Relaxed surfaces of Sc3Ag (Imma)

Miller indices refer to the conventional cell with roughly a = 6.3 Å, b = 8.8 Å, c = 6.4 Å. A slab's termination, or an adsorbate's site, needn't be the most stable one. Unless it was free, the lattice is the bulk crystal's, which may come from another functional.

A (011) slab with H added as an adsorbate (4 Ag, 1 H and 12 Sc atoms), relaxed in RPBE with the first 9 atoms held:
17
Lattice="6.3776 0 0 -3.146 5.5477 0 0 0 23.6733" pbc="T T F"
Sc -2.039 4.903 6.159
Ag 2.792 2.089 6.582
Sc -0.465 2.121 6.962
Sc 1.157 4.906 6.962
Sc 1.887 0.741 8.978
Sc 3.518 3.541 8.978
Ag 0.045 3.689 9.308
Sc 5.07 0.762 9.75
Sc 1.488 2.849 11.424
Ag -3.023 5.477 11.888
Sc 3.031 0.073 12.172
Sc 4.664 2.878 12.17
Sc 0.581 1.502 14.259
Sc 2.214 4.301 14.258
Ag 3.654 1.591 14.534
Sc -1.003 4.301 14.933
H -2.768 5.328 15.447

A (011) slab with OH added as an adsorbate (4 Ag, 1 H, 1 O and 12 Sc atoms), relaxed in RPBE with the first 9 atoms held:
18
Lattice="6.3776 0 0 -3.146 5.5477 0 0 0 23.6733" pbc="T T F"
Sc -2.039 4.903 6.159
Ag 2.792 2.089 6.582
Sc -0.465 2.121 6.962
Sc 1.157 4.906 6.962
Sc 1.887 0.741 8.978
Sc 3.518 3.541 8.978
Ag 0.045 3.689 9.308
Sc 5.07 0.762 9.75
Sc 1.488 2.849 11.424
Ag -3.014 5.471 11.879
Sc 3.032 0.065 12.159
Sc 4.671 2.881 12.158
Sc 0.626 1.492 14.241
Sc 2.246 4.264 14.242
Ag 3.815 1.494 14.488
Sc -0.954 4.274 14.922
O 0.823 3.235 15.616
H 1.135 3.051 16.521

A (011) slab with OH added as an adsorbate (4 Ag, 1 H, 1 O and 12 Sc atoms), relaxed in RPBE with the first 9 atoms held:
18
Lattice="6.3776 0 0 -3.146 5.5477 0 0 0 23.6733" pbc="T T F"
Sc -2.039 4.903 6.159
Ag 2.792 2.089 6.582
Sc -0.465 2.121 6.962
Sc 1.157 4.906 6.962
Sc 1.887 0.741 8.978
Sc 3.518 3.541 8.978
Ag 0.045 3.689 9.308
Sc 5.07 0.762 9.75
Sc 1.488 2.849 11.424
Ag -3.044 5.488 11.907
Sc 3.02 0.067 12.166
Sc 4.665 2.893 12.165
Sc 0.595 1.506 14.287
Sc 2.224 4.275 14.285
Ag 3.737 1.54 14.488
Sc -0.899 4.247 14.943
O -2.688 5.28 15.635
H -2.971 5.438 16.555

A (101) slab (4 Ag and 12 Sc atoms), relaxed in RPBE with the first 8 atoms held:
16
Lattice="6.3776 0 0 -0.1795 6.3751 0 0 0 22.1532" pbc="T T F"
Ag 3.161 0.028 10.131
Sc 0.268 0.323 10.124
Sc 2.784 2.91 10.124
Ag 6.269 3.206 10.118
Sc 4.884 4.552 12.022
Sc 4.4 1.34 12.41
Sc 1.704 5.127 12.41
Sc 1.22 1.914 12.799
Sc 1.943 1.211 7.548
Sc 5.09 1.997 7.846
Sc 1.067 4.419 7.846
Sc 4.278 5.142 8.083
Ag 6.078 3.392 14.484
Ag 2.981 0.202 14.609
Sc 3.2 3.495 14.728
Sc 5.893 6.265 14.728

A (101) slab (4 Ag and 12 Sc atoms), relaxed in RPBE with the first 8 atoms held:
16
Lattice="6.3776 0 0 -0.1795 6.3751 0 0 0 22.1532" pbc="T T F"
Sc 1.943 1.211 6.298
Sc 5.09 1.997 6.596
Sc 1.067 4.419 6.596
Sc 4.278 5.142 6.833
Ag 3.161 0.028 8.881
Sc 0.268 0.323 8.874
Sc 2.784 2.91 8.874
Ag 6.269 3.206 8.868
Sc 4.779 4.654 10.747
Sc 4.572 1.452 11.124
Sc 1.597 4.952 11.124
Sc 1.395 1.744 11.482
Ag 6.159 3.313 13.081
Ag 3.143 0.044 13.176
Sc 3.244 3.403 13.422
Sc 5.986 6.224 13.422

A (101) slab (4 Ag and 12 Sc atoms), relaxed in RPBE with the first 8 atoms held:
16
Lattice="6.3776 0 0 -0.1795 6.3751 0 0 0 22.1532" pbc="T T F"
Sc 3.2 3.495 6.176
Sc 5.893 6.265 6.176
Ag 2.981 0.202 6.295
Ag 6.078 3.392 6.42
Sc 1.22 1.914 8.105
Sc 4.4 1.34 8.493
Sc 1.704 5.127 8.493
Sc 4.884 4.552 8.881
Ag -0.09 3.188 10.727
Ag 3.184 0.005 10.751
Sc 0.219 0.271 10.81
Sc 2.835 2.961 10.81
Sc 4.253 5.166 12.88
Sc 5.11 2.017 13.058
Sc 1.047 4.398 13.058
Sc 1.959 1.196 13.33

A (101) slab with H added as an adsorbate (4 Ag, 1 H and 12 Sc atoms), relaxed in RPBE with the first 8 atoms held:
17
Lattice="6.3776 0 0 -0.1795 6.3751 0 0 0 22.1532" pbc="T T F"
Sc 3.2 3.495 6.176
Sc 5.893 6.265 6.176
Ag 2.981 0.202 6.295
Ag 6.078 3.392 6.42
Sc 1.22 1.914 8.105
Sc 4.4 1.34 8.493
Sc 1.704 5.127 8.493
Sc 4.884 4.552 8.881
Ag 3.178 0.01 10.744
Ag -0.081 3.179 10.721
Sc 0.205 0.259 10.817
Sc 2.846 2.976 10.817
Sc 4.238 5.181 12.901
Sc 5.121 2.085 13.089
Sc 0.98 4.385 13.089
Sc 1.966 1.189 13.292
H 5.519 3.935 14.011

A (101) slab with H added as an adsorbate (4 Ag, 1 H and 12 Sc atoms), relaxed in RPBE with the first 8 atoms held:
17
Lattice="6.3776 0 0 -0.1795 6.3751 0 0 0 22.1532" pbc="T T F"
Sc 3.2 3.495 6.176
Sc 5.893 6.265 6.176
Ag 2.981 0.202 6.295
Ag 6.078 3.392 6.42
Sc 1.22 1.914 8.105
Sc 4.4 1.34 8.493
Sc 1.704 5.127 8.493
Sc 4.884 4.552 8.881
Ag 3.166 0.022 10.738
Sc 0.185 0.271 10.82
Sc 2.834 2.995 10.82
Ag 6.281 3.194 10.758
Sc 4.23 5.188 12.88
Sc 5.098 2.025 13.094
Sc 1.039 4.41 13.094
Sc 1.962 1.193 13.272
H 3.092 6.295 14.206

A (101) slab with OH added as an adsorbate (4 Ag, 1 H, 1 O and 12 Sc atoms), relaxed in RPBE with the first 8 atoms held:
18
Lattice="6.3776 0 0 -0.1795 6.3751 0 0 0 22.1532" pbc="T T F"
Sc 3.2 3.495 6.176
Sc 5.893 6.265 6.176
Ag 2.981 0.202 6.295
Ag 6.078 3.392 6.42
Sc 1.22 1.914 8.105
Sc 4.4 1.34 8.493
Sc 1.704 5.127 8.493
Sc 4.884 4.552 8.881
Ag 3.175 0.014 10.742
Sc 0.214 0.263 10.824
Sc 2.844 2.966 10.823
Ag 6.281 3.196 10.751
Sc 4.228 5.191 12.857
Sc 5.165 2.003 13.116
Sc 1.064 4.344 13.116
Sc 1.99 1.168 13.338
O 0.584 2.533 14.348
H 0.523 2.595 15.32

A (101) slab with OH added as an adsorbate (4 Ag, 1 H, 1 O and 12 Sc atoms), relaxed in RPBE with the first 8 atoms held:
18
Lattice="6.3776 0 0 -0.1795 6.3751 0 0 0 22.1532" pbc="T T F"
Sc 3.2 3.495 6.176
Sc 5.893 6.265 6.176
Ag 2.981 0.202 6.295
Ag 6.078 3.392 6.42
Sc 1.22 1.914 8.105
Sc 4.4 1.34 8.493
Sc 1.704 5.127 8.493
Sc 4.884 4.552 8.881
Ag -0.088 3.177 10.711
Ag 3.17 0.017 10.756
Sc 0.196 0.276 10.821
Sc 2.856 2.992 10.831
Sc 0.984 4.374 13.026
Sc 4.246 5.253 12.953
Sc 5.115 2.061 13.102
Sc 1.974 1.216 13.326
O 3.877 0.645 14.27
H 4.027 0.571 15.231

A (031) slab with H added as an adsorbate (6 Ag, 1 H and 18 Sc atoms), relaxed in RPBE with the first 12 atoms held:
25
Lattice="6.4204 0 0 -3.2102 10.7333 0 0 0 21.652" pbc="T T F"
Sc 0 9.074 6.404
Ag 3.21 8.507 6.619
Sc 1.583 3.043 6.689
Sc 4.837 3.043 6.689
Sc -1.553 6.324 7.245
Sc 1.553 6.324 7.245
Sc 0 0.419 7.293
Ag 3.21 0.817 7.602
Ag 0 3.876 8.898
Sc 3.21 4.388 9.131
Sc -1.605 9.078 9.282
Sc 1.605 9.078 9.282
Sc 1.611 1.636 9.934
Sc 4.81 1.636 9.934
Sc 0 6.36 10.022
Ag 3.21 6.859 10.224
Ag 0 9.909 11.571
Sc 1.65 4.415 11.924
Sc 4.771 4.415 11.924
Sc 3.21 10.298 11.926
Sc -1.621 7.669 12.437
Sc 1.621 7.669 12.437
Ag 0 2.217 12.538
Sc 3.21 1.642 12.785
H 3.21 8.702 13.3

A (031) slab with H added as an adsorbate (6 Ag, 1 H and 18 Sc atoms), relaxed in RPBE with the first 12 atoms held:
25
Lattice="6.4204 0 0 -3.2102 10.7333 0 0 0 21.652" pbc="T T F"
Sc 0 9.074 6.404
Ag 3.21 8.507 6.619
Sc 1.583 3.043 6.689
Sc 4.837 3.043 6.689
Sc -1.553 6.324 7.245
Sc 1.553 6.324 7.245
Sc 0 0.419 7.293
Ag 3.21 0.817 7.602
Ag 0 3.876 8.898
Sc 3.21 4.388 9.131
Sc -1.605 9.078 9.282
Sc 1.605 9.078 9.282
Sc 1.608 1.64 9.937
Sc 4.812 1.64 9.937
Sc 0 6.345 10.051
Ag 3.21 6.878 10.109
Ag 0 9.884 11.574
Sc 3.21 10.29 11.909
Sc 1.717 4.461 11.981
Sc 4.704 4.461 11.981
Sc -1.673 7.618 12.42
Sc 1.673 7.618 12.42
Ag 0 2.257 12.502
Sc 3.21 1.666 12.766
H 3.21 5.943 13.022

A (031) slab with OH added as an adsorbate (6 Ag, 1 H, 1 O and 18 Sc atoms), relaxed in RPBE with the first 12 atoms held:
26
Lattice="6.4204 0 0 -3.2102 10.7333 0 0 0 21.652" pbc="T T F"
Sc 0 9.074 6.404
Ag 3.21 8.507 6.619
Sc 1.583 3.043 6.689
Sc 4.837 3.043 6.689
Sc -1.553 6.324 7.245
Sc 1.553 6.324 7.245
Sc 0 0.419 7.293
Ag 3.21 0.817 7.602
Ag 0 3.876 8.898
Sc 3.21 4.388 9.131
Sc -1.605 9.078 9.282
Sc 1.605 9.078 9.282
Sc 1.614 1.643 9.925
Sc 4.807 1.643 9.925
Sc 0 6.36 10.003
Ag 3.21 6.856 10.257
Ag 0 9.935 11.556
Sc 1.637 4.41 11.909
Sc 4.783 4.41 11.909
Sc 3.21 10.34 11.925
Sc -1.575 7.678 12.454
Sc 1.575 7.678 12.454
Ag 0 2.227 12.563
Sc 3.21 1.674 12.776
O 3.21 8.664 13.49
H 3.21 8.947 14.421

A (031) slab with OH added as an adsorbate (6 Ag, 1 H, 1 O and 18 Sc atoms), relaxed in RPBE with the first 12 atoms held:
26
Lattice="6.4204 0 0 -3.2102 10.7333 0 0 0 21.652" pbc="T T F"
Sc 0 9.074 6.404
Ag 3.21 8.507 6.619
Sc 1.583 3.043 6.689
Sc 4.837 3.043 6.689
Sc -1.553 6.324 7.245
Sc 1.553 6.324 7.245
Sc 0 0.419 7.293
Ag 3.21 0.817 7.602
Ag 0 3.876 8.898
Sc 3.21 4.388 9.131
Sc -1.605 9.078 9.282
Sc 1.605 9.078 9.282
Sc 1.604 1.648 9.927
Sc 4.814 1.638 9.918
Sc 0.007 6.375 10.046
Ag 3.203 6.869 10.321
Ag -0.003 10.001 11.45
Sc 3.207 10.295 11.84
Sc 1.686 4.414 11.899
Sc 4.792 4.382 11.868
Ag 0.023 2.215 12.561
Sc -1.562 7.648 12.617
Sc 1.532 7.67 12.628
Sc 3.221 1.698 12.772
O -0.02 7.683 14.049
H -0.018 7.077 14.809

A (031) slab (6 Ag and 18 Sc atoms), relaxed in RPBE with the first 12 atoms held:
24
Lattice="6.4204 0 0 -3.2102 10.7333 0 0 0 21.652" pbc="T T F"
Sc 0 9.074 6.404
Ag 3.21 8.507 6.619
Sc 1.583 3.043 6.689
Sc 4.837 3.043 6.689
Sc -1.553 6.324 7.245
Sc 1.553 6.324 7.245
Sc 0 0.419 7.293
Ag 3.21 0.817 7.602
Ag 0 3.876 8.898
Sc 3.21 4.388 9.131
Sc -1.605 9.078 9.282
Sc 1.605 9.078 9.282
Sc 1.609 1.636 9.941
Sc 4.812 1.636 9.941
Sc 0 6.366 10.037
Ag 3.21 6.861 10.218
Ag 0 9.913 11.565
Sc 1.656 4.405 11.911
Sc 4.764 4.405 11.911
Sc 3.21 10.305 11.892
Sc -1.633 7.677 12.46
Sc 1.633 7.677 12.46
Ag 0 2.227 12.582
Sc 3.21 1.643 12.802

A (011) slab with H2O added as an adsorbate (4 Ag, 2 H, 1 O and 12 Sc atoms), relaxed in r2SCAN with the first 8 atoms held:
19
Lattice="6.2963 0 0 -3.1254 5.4658 0 0 0 23.5729" pbc="T T F"
Sc -1.974 4.798 6.145
Ag 2.831 2.01 6.659
Sc -0.419 2.075 6.953
Sc 1.161 4.8 6.953
Sc 1.862 0.721 8.96
Sc 3.47 3.491 8.96
Ag 0.019 3.642 9.252
Sc 5.002 0.751 9.726
Sc 1.395 2.815 11.339
Ag -3.041 5.391 11.813
Sc 2.94 0.076 12.103
Sc 4.523 2.859 12.14
Sc 0.495 1.505 14.08
Sc 2.115 4.223 14.116
Ag 3.503 1.557 14.426
Sc -1.053 4.281 15.012
H 4.399 2.698 16.841
O -1.219 3.383 17.026
H -0.394 2.887 17.172

A (011) slab with H2O added as an adsorbate (4 Ag, 2 H, 1 O and 12 Sc atoms), relaxed in r2SCAN with the first 8 atoms held:
19
Lattice="6.2963 0 0 -3.1254 5.4658 0 0 0 23.5729" pbc="T T F"
Sc -1.974 4.798 6.145
Ag 2.831 2.01 6.659
Sc -0.419 2.075 6.953
Sc 1.161 4.8 6.953
Sc 1.862 0.721 8.96
Sc 3.47 3.491 8.96
Ag 0.019 3.642 9.252
Sc 5.002 0.751 9.726
Sc 1.32 2.732 11.376
Ag -3.041 5.456 11.841
Sc 2.979 0.077 12.074
Sc 4.451 2.929 12.076
Sc 2.115 4.253 14.076
Sc 0.134 1.621 14.197
Ag 3.228 1.664 14.356
Sc -1.186 4.532 14.902
O -0.616 2.701 16.194
H 4.862 2.138 16.276
H 0.031 2.461 16.88

A (011) slab with NH3 added as an adsorbate (4 Ag, 3 H, 1 N and 12 Sc atoms), relaxed in r2SCAN with the first 8 atoms held:
20
Lattice="6.2963 0 0 -3.1254 5.4658 0 0 0 23.5729" pbc="T T F"
Sc -1.974 4.798 6.145
Ag 2.831 2.01 6.659
Sc -0.419 2.075 6.953
Sc 1.161 4.8 6.953
Sc 1.862 0.721 8.96
Sc 3.47 3.491 8.96
Ag 0.019 3.642 9.252
Sc 5.002 0.751 9.726
Sc 1.394 2.823 11.343
Ag -3.04 5.398 11.817
Sc 2.927 0.081 12.097
Sc 4.525 2.851 12.134
Sc 0.52 1.505 14.104
Sc 2.101 4.253 14.107
Ag 3.513 1.558 14.426
Sc -1.069 4.267 14.993
H 4.22 3.095 17.237
N -1.3 3.755 17.212
H -0.467 3.279 17.552
H -1.516 4.536 17.823
